Relaxed crystal structures

Y2(CN2)3 (C2/m), relaxed in PBE:
{"group": "C2/m", "cell": {"a": 14.395, "b": 3.812, "c": 5.24, "beta": 96.3}, "sites": [["Y", "4i", 0.1342, 0, 0.0693], ["C", "2c", 0, 0, 0.5], ["C", "4i", 0.6715, 0, 0.5928], ["N", "4i", -0.0113, 0, 0.2637], ["N", "4i", 0.69, 0, 0.8313], ["N", "4i", 0.6561, 0, 0.3599]]}

Y2(CN2)3 (C2/m), relaxed in PBE:
{"group": "C2/m", "cell": {"a": 6.381, "b": 11.422, "c": 5.447, "beta": 112.37}, "sites": [["Y", "4g", 0, 0.3377, 0], ["C", "2d", 0.5, 0, 0.5], ["C", "4h", 0, 0.2061, 0.5], ["N", "4i", 0.495, 0, 0.2716], ["N", "8j", 0.8792, 0.2081, 0.2622]]}

Hf(CN2)2 (Pn-3m), relaxed in PBE:
{"group": "Pn-3m", "origin": 1, "cell": {"a": 7.476}, "sites": [["Hf", "2a", 0, 0, 0], ["C", "4b", 0.25, 0.25, 0.25], ["N", "8e", 0.1558, 0.1558, 0.1558]]}

Hf(CN2)2 (C2/c), relaxed in PBE:
{"group": "C2/c", "cell": {"a": 9.513, "b": 8.553, "c": 6.087, "beta": 104.86}, "sites": [["Hf", "4e", 0, 0.1054, 0.25], ["C", "8f", 0.2345, 0.1488, 0.6934], ["N", "8f", 0.1205, 0.0732, 0.6094], ["N", "8f", 0.3434, 0.2229, 0.7688]]}

B4CN4 (Amm2), relaxed in PBE:
{"group": "Amm2", "cell": {"a": 4.652, "b": 7.54, "c": 13.039}, "sites": [["C", "2a", 0, 0, 0.999], ["C", "2a", 0, 0, 0.1049], ["B", "4d", 0, 0.3325, -0.0008], ["N", "4d", 0, 0.3356, 0.1095], ["B", "4d", 0, 0.1701, 0.165], ["N", "4d", 0, 0.1684, 0.2773], ["B", "2a", 0, 0, 0.6649], ["N", "2a", 0, 0, 0.7761], ["B", "2a", 0, 0, 0.3314], ["N", "2a", 0, 0, 0.4428], ["B", "4d", 0, 0.3348, 0.3319], ["N", "4d", 0, 0.339, 0.4439]]}

Sc2(CN2)3 (C2/m), relaxed in PBE:
{"group": "C2/m", "cell": {"a": 5.968, "b": 10.464, "c": 5.261, "beta": 111.71}, "sites": [["Sc", "4g", 0, 0.3359, 0], ["C", "2d", 0.5, 0, 0.5], ["C", "4h", 0, 0.1989, 0.5], ["N", "4i", 0.4887, 0, 0.2619], ["N", "8j", 0.8813, 0.2015, 0.2532]]}

La2(CN2)3 (C2/m), relaxed in PBE:
{"group": "C2/m", "cell": {"a": 6.751, "b": 12.588, "c": 5.629, "beta": 113.37}, "sites": [["La", "4g", 0, 0.3408, 0], ["C", "2d", 0.5, 0, 0.5], ["C", "4h", 0, 0.2134, 0.5], ["N", "4i", 0.4981, 0, 0.2796], ["N", "8j", 0.8797, 0.2151, 0.2684]]}
